Relaxed point defects in Ga3In2Na5O10 (C2/m)

Each is one defect in a periodic cell, named by the atoms that it adds and removes. Nearby atoms may have rearranged, and its site needn't be the most stable one. Unless it was free, the lattice is the bulk crystal's, which may come from another functional.

One Na vacancy (Ga12In8Na19O40, charge +1), loosely relaxed in r2SCAN+rVV10:
79
Lattice="-4.4484 -7.6894 5.3443 4.4484 -7.6894 -5.3443 10.6728 0 -0.0009" pbc="T T T"
Ga 4.417 -7.691 -5.298
Ga 9.849 -7.69 -5.189
O 5.231 -9.245 -4.211
O 8.13 -7.691 -4.183
O 13.4 -7.69 -4.185
O 5.232 -6.137 -4.21
Na 6.224 -10.771 -2.674
Na 3.565 -9.292 -2.672
Na 6.224 -7.691 -2.66
Na 3.564 -6.087 -2.671
Na 6.223 -4.611 -2.673
Na 11.593 -10.796 -2.628
Na 8.888 -9.267 -2.633
Na 11.614 -7.69 -2.617
Na 8.887 -6.115 -2.632
Na 11.595 -4.586 -2.627
O 4.351 -7.691 -1.152
O 9.717 -7.691 -1.155
O 1.769 -12.229 -1.085
O 7 -12.203 -1.054
O 4.427 -10.951 -1.075
O 9.749 -10.889 -1.1
O 1.896 -9.259 -1.123
O 7.196 -9.235 -1.117
O 1.895 -6.123 -1.121
O 7.195 -6.146 -1.116
O 9.748 -4.492 -1.1
O 4.426 -4.429 -1.075
O 1.767 -3.154 -1.081
O 7 -3.178 -1.055
In 2.633 -13.856 -0.004
In 8.02 -13.787 0.004
Ga 0.006 -12.313 0.009
Ga 2.672 -10.768 -0.017
Ga 8.046 -10.726 -0.005
In 0.017 -9.246 0.025
In 5.355 -9.234 -0.008
Ga 2.687 -7.691 -0.036
Ga 8.041 -7.691 0.019
In 0.016 -6.136 0.025
In 5.353 -6.147 -0.007
Ga 8.045 -4.654 -0.005
Ga 2.671 -4.614 -0.014
Ga 0.005 -3.07 0.009
In 8.021 -1.594 0.004
In 2.633 -1.528 -0.002
Ga 5.424 -12.135 0.165
Ga 5.422 -3.244 0.164
O 3.666 -12.267 1.042
O 8.797 -9.243 1.033
O 1.081 -7.691 1.049
O 8.796 -6.138 1.034
O 3.664 -3.117 1.046
O 6.071 -13.793 1.056
O 8.943 -12.18 1.096
O 0.971 -10.88 1.087
O 3.492 -9.256 1.079
O 6.333 -7.691 1.125
O 3.491 -6.127 1.08
O 0.969 -4.504 1.09
O 8.941 -3.2 1.096
O 6.071 -1.587 1.055
O 6.321 -10.803 1.167
O 6.32 -4.577 1.165
Na -0.912 -10.662 2.629
Na -0.916 -4.71 2.626
Na 4.44 -10.731 2.696
Na 1.739 -9.175 2.655
Na 7.202 -9.179 2.683
Na 4.488 -7.691 2.673
Na 1.737 -6.209 2.656
Na 7.201 -6.202 2.682
Na 4.44 -4.65 2.697
O -0.134 -8.48 3.946
O -0.132 -6.927 3.944
O 5.418 -9.231 4.264
O -2.881 -7.692 4.312
O 2.554 -7.69 4.287
O 5.418 -6.15 4.265

One Na vacancy (Ga12In8Na19O40, charge +3, atomic moments summing to 1.7 μB), loosely relaxed in r2SCAN+rVV10:
79
Lattice="-4.4484 -7.6894 5.3443 4.4484 -7.6894 -5.3443 10.6728 0 -0.0009" pbc="T T T"
Ga 9.782 -7.69 -5.339
O 5.229 -9.193 -4.264
O 10.592 -9.185 -4.231
O 8.102 -7.653 -4.199
O 13.44 -7.616 -4.233
Na 6.177 -10.725 -2.741
Na 11.598 -10.738 -2.725
Na 3.56 -9.206 -2.689
Na 8.909 -9.231 -2.727
Na 11.595 -7.654 -2.699
Na 6.198 -7.636 -2.724
Na 8.884 -6.058 -2.721
Na 6.086 -4.529 -2.684
Na 3.609 -6.127 -2.592
Na 11.522 -4.608 -2.619
O 1.767 -12.198 -1.174
O 7.085 -12.218 -1.151
O 7.166 -6.07 -1.183
O 9.864 -13.747 -1.075
O 4.437 -10.851 -1.118
O 1.9 -9.198 -1.143
O 7.255 -9.139 -1.087
O 4.387 -7.665 -1.121
O 1.862 -6.171 -1.069
O 4.375 -4.5 -1.056
O 9.696 -4.489 -1.087
O 7.036 -3.152 -1.095
O 9.646 -10.87 -0.983
O 9.631 -7.768 -1.039
O 1.634 -3.256 -0.968
Ga 7.844 -10.735 -0.304
Ga 7.923 -7.464 -0.162
In 7.984 -13.844 -0.07
Ga 0.151 -12.317 -0.098
In 0.092 -9.281 -0.054
Ga 0.006 -15.364 0.001
In 2.688 -13.807 -0.013
Ga 5.295 -12.318 -0.018
Ga 2.719 -10.747 -0.041
In 5.307 -9.223 0.005
Ga 2.674 -7.681 -0.004
In 5.331 -6.085 0.016
In 10.66 -6.105 -0.013
Ga 2.739 -4.646 0.003
Ga 7.973 -4.545 -0.029
Ga 5.309 -3.042 -0.033
Ga 10.569 -3 0.017
In 2.682 -1.568 0.005
In 7.972 -1.537 -0.012
O 0.985 -10.88 0.969
O 6.312 -10.851 1.009
O 0.961 -4.457 1.037
O 0.79 -13.807 1.056
O 6.177 -13.777 1.079
O 3.621 -12.167 1.055
O 3.445 -9.204 1.081
O 0.908 -7.711 1.135
O 6.428 -7.713 1.099
O 3.461 -6.175 1.114
O 8.791 -6.166 1.06
O 6.296 -4.496 1.085
O 3.603 -3.173 1.107
O 8.94 -3.148 1.089
O 9.13 -12.13 1.457
O 8.719 -10.856 1.585
Na 4.483 -4.609 2.626
Na 4.379 -10.743 2.675
Na 1.69 -9.315 2.665
Na 7.112 -9.316 2.709
Na 4.436 -7.701 2.665
Na 1.777 -6.158 2.65
Na 7.134 -6.132 2.654
Na -0.907 -4.601 2.661
Na -0.821 -7.674 2.75
O 5.408 -9.185 4.238
O -2.762 -7.705 4.195
O 2.557 -7.684 4.18
O 0.113 -6.131 4.242
O 0.092 -9.178 4.297

One Na vacancy (Ga12In8Na19O40, charge +2, atomic moments summing to 0.9 μB), loosely relaxed in r2SCAN+rVV10:
79
Lattice="-4.4484 -7.6894 5.3443 4.4484 -7.6894 -5.3443 10.6728 0 -0.0009" pbc="T T T"
Ga 4.459 -7.689 -5.339
Ga 9.784 -7.698 -5.332
O 5.239 -9.172 -4.24
O 10.605 -9.182 -4.226
O 8.102 -7.653 -4.2
O 13.44 -7.609 -4.221
Na 6.171 -10.746 -2.75
Na 11.598 -10.744 -2.726
Na 3.562 -9.215 -2.695
Na 8.903 -9.23 -2.734
Na 6.196 -7.639 -2.727
Na 11.592 -7.646 -2.689
Na 8.886 -6.061 -2.71
Na 6.071 -4.525 -2.681
Na 3.591 -6.104 -2.585
Na 11.558 -4.571 -2.609
O 1.772 -12.199 -1.172
O 7.154 -6.081 -1.177
O 9.863 -13.749 -1.081
O 7.091 -12.218 -1.15
O 4.434 -10.85 -1.108
O 1.903 -9.198 -1.146
O 7.256 -9.145 -1.083
O 4.383 -7.669 -1.123
O 1.846 -6.175 -1.073
O 9.688 -4.516 -1.088
O 7.033 -3.154 -1.097
O 9.666 -10.87 -1.042
O 9.624 -7.768 -1.028
O 4.353 -4.487 -1.046
O 1.635 -3.183 -1.003
Ga 7.861 -10.737 -0.326
Ga 7.916 -7.463 -0.153
In 7.986 -13.847 -0.068
Ga 0.144 -12.319 -0.108
In 0.087 -9.289 -0.068
In 2.688 -13.812 -0.004
Ga 5.301 -12.318 -0.009
Ga 2.716 -10.746 -0.041
In 5.308 -9.224 0.009
Ga 2.668 -7.668 0.002
In -0.009 -6.102 0.027
In 5.299 -6.064 0.016
Ga 2.65 -4.581 -0.01
Ga 7.982 -4.541 -0.024
Ga -0.016 -3.058 0.029
Ga 5.296 -3.045 -0.036
In 2.67 -1.576 -0.034
In 7.997 -1.553 -0.006
O 0.981 -10.883 0.963
O 6.315 -10.854 1.008
O 0.784 -13.796 1.061
O 6.183 -13.775 1.088
O 3.624 -12.164 1.061
O 3.446 -9.209 1.084
O 0.9 -7.742 1.139
O 6.417 -7.716 1.1
O 3.45 -6.189 1.112
O 8.774 -6.182 1.07
O 0.926 -4.532 1.127
O 6.299 -4.498 1.086
O 3.601 -3.156 1.117
O 8.956 -3.158 1.084
O 9.125 -12.132 1.384
O 8.745 -10.814 1.497
Na 1.765 -6.153 2.644
Na 4.469 -4.614 2.611
Na 4.394 -10.745 2.691
Na 1.694 -9.314 2.665
Na 7.135 -9.333 2.725
Na 4.441 -7.703 2.67
Na 7.132 -6.13 2.654
Na -0.877 -4.608 2.656
Na -0.82 -7.675 2.753
O 5.415 -9.177 4.247
O -2.761 -7.675 4.19
O 2.565 -7.688 4.183
O 0.107 -9.169 4.298
O 0.12 -6.128 4.256

One Na vacancy (Ga27In18Na44O90, charge -1), relaxed in r2SCAN+rVV10:
179
Lattice="9.7848 -7.6894 -5.3447 9.7848 7.6894 -5.3447 4.4443 -7.6894 10.6874" pbc="T T T"
O 17.882 0.001 -9.55
Na 16.017 -3.088 -8.021
Na 18.679 -1.59 -8.02
Na 16.013 -0.001 -8.019
O 14.145 -0.001 -6.486
O 14.177 -3.189 -6.437
O 19.507 -3.19 -6.44
O 16.994 -1.533 -6.445
O 14.177 3.188 -6.438
Ga 12.454 0.001 -5.366
Ga 17.789 0 -5.353
Ga 9.785 -7.689 -5.341
In 12.453 -6.11 -5.341
Ga 9.783 -4.609 -5.344
Ga 15.125 -4.624 -5.34
Ga 12.449 -3.064 -5.346
Ga 17.79 -3.08 -5.349
In 9.773 -1.555 -5.323
In 15.122 -1.579 -5.347
In 9.774 1.556 -5.321
In 15.122 1.579 -5.347
Ga 12.45 3.064 -5.345
Ga 9.783 4.61 -5.344
O 8.066 -4.499 -4.255
O 10.729 -3.178 -4.256
O 16.069 -3.183 -4.253
O 13.25 -1.535 -4.251
O 18.58 -1.53 -4.255
O 10.82 0 -4.274
O 10.729 3.18 -4.254
O 8.066 4.5 -4.253
O 10.578 -6.155 -4.247
O 15.917 -6.141 -4.233
O 13.398 -4.499 -4.25
O 18.726 -4.501 -4.246
O 16.101 0 -4.215
O 13.251 1.536 -4.25
O 10.579 6.157 -4.247
Na 11.56 -7.685 -2.675
Na 8.894 -6.095 -2.676
Na 14.233 -6.112 -2.669
Na 19.566 -6.125 -2.677
Na 6.234 -4.602 -2.679
Na 11.557 -4.6 -2.672
Na 16.903 -4.617 -2.677
Na 14.22 -3.064 -2.668
Na 19.563 -3.067 -2.679
Na 8.897 -2.966 -2.678
Na 16.895 -1.572 -2.677
Na 6.295 -1.517 -2.672
Na 11.494 -1.514 -2.677
Na 14.219 0.001 -2.675
Na 6.296 1.514 -2.671
Na 11.492 1.514 -2.674
Na 8.893 2.967 -2.673
Na 11.557 4.605 -2.672
O 12.545 -9.22 -1.1
O 9.692 -7.689 -1.146
O 15.029 -7.689 -1.135
O 20.366 -7.691 -1.13
O 7.21 -6.157 -1.102
O 12.546 -6.156 -1.1
O 17.884 -6.158 -1.095
O 9.723 -4.499 -1.097
O 15.063 -4.504 -1.091
O 20.396 -4.508 -1.099
O 7.059 -3.179 -1.093
O 12.401 -3.189 -1.085
O 17.724 -3.186 -1.093
O 4.539 -1.536 -1.093
O 15.214 -1.534 -1.094
O 6.969 0 -1.073
O 12.368 0 -1.132
O 4.54 1.536 -1.092
O 7.059 3.179 -1.091
O 12.401 3.19 -1.086
O 9.917 -1.564 -1.032
O 9.916 1.565 -1.03
Ga 13.341 -10.76 -0.001
In 10.668 -9.263 -0.006
In 16.01 -9.264 0
Ga 13.338 -7.688 -0.002
Ga 18.681 -7.69 -0.002
In 10.669 -6.114 -0.007
In 16.01 -6.115 0.001
In 21.349 -6.115 -0.001
Ga 8.006 -4.609 -0.006
Ga 13.341 -4.617 -0.001
Ga 18.677 -4.617 -0.002
Ga 5.34 -3.064 0.002
Ga 10.674 -3.065 0.016
Ga 16.009 -3.069 0.002
In 2.668 -1.578 0.003
In 8.015 -1.556 -0.026
In 13.338 -1.571 0.005
Ga 5.337 -0.001 0.022
Ga 10.666 -0.001 -0.006
In 8.015 1.555 -0.024
In 13.338 1.572 0.003
Ga 10.675 3.065 0.017
O 11.62 -10.87 1.093
O 16.957 -10.875 1.093
O 14.133 -9.22 1.092
O 19.473 -9.222 1.095
O 11.651 -7.688 1.124
O 16.991 -7.689 1.135
O 8.796 -6.158 1.089
O 14.133 -6.158 1.093
O 19.474 -6.157 1.095
O 6.286 -4.506 1.091
O 11.62 -4.508 1.092
O 16.957 -4.504 1.093
O 3.613 -3.188 1.094
O 8.941 -3.187 1.097
O 14.292 -3.186 1.093
O 6.132 -1.548 1.111
O 11.49 -1.531 1.128
O 16.805 -1.533 1.096
O 3.645 0.001 1.142
O 8.985 -0.001 1.147
O 14.331 0.002 1.136
O 11.491 1.53 1.128
Na 12.452 -12.308 2.671
Na 15.116 -10.761 2.678
Na 12.448 -9.254 2.671
Na 17.792 -9.267 2.671
Na 9.779 -7.685 2.661
Na 15.115 -7.69 2.681
Na 7.112 -6.121 2.668
Na 12.448 -6.121 2.672
Na 17.794 -6.114 2.671
Na 4.439 -4.623 2.674
Na 9.78 -4.615 2.664
Na 15.118 -4.619 2.678
Na 7.115 -3.068 2.663
Na 12.453 -3.074 2.671
Na 17.799 -3.064 2.674
Na 4.444 -1.572 2.675
Na 9.781 -1.57 2.667
Na 15.122 -1.565 2.674
Na 7.119 0.002 2.661
Na 12.453 -0.002 2.674
O 13.438 -13.848 4.248
O 13.291 -10.877 4.24
O 10.742 -9.218 4.211
O 16.102 -9.237 4.232
O 7.901 -7.689 4.207
O 13.247 -7.689 4.193
O 5.43 -6.155 4.249
O 10.742 -6.158 4.211
O 16.103 -6.141 4.232
O 7.939 -4.502 4.25
O 13.293 -4.502 4.241
O 10.612 -3.182 4.247
O 8.099 -1.531 4.249
O 13.438 -1.531 4.249
O 15.95 -12.196 4.251
O 5.277 -3.184 4.252
O 15.95 -3.183 4.251
Ga 11.557 -10.754 5.322
In 8.895 -9.26 5.338
Ga 6.224 -7.689 5.345
Ga 11.567 -7.688 5.346
In 8.895 -6.118 5.337
Ga 6.225 -4.62 5.345
Ga 11.559 -4.624 5.322
Ga 8.892 -3.072 5.342
In 11.565 -1.575 5.345
O 9.831 -10.878 6.426
O 12.316 -9.254 6.37
O 7.021 -6.155 6.44
O 12.317 -6.124 6.371
O 4.508 -4.501 6.436
O 9.832 -4.5 6.426
O 9.866 -7.689 6.473
Na 8.014 -7.689 8.024
Na 5.337 -6.112 8.018
Na 8.016 -4.627 8.018
O 6.134 -7.688 9.557
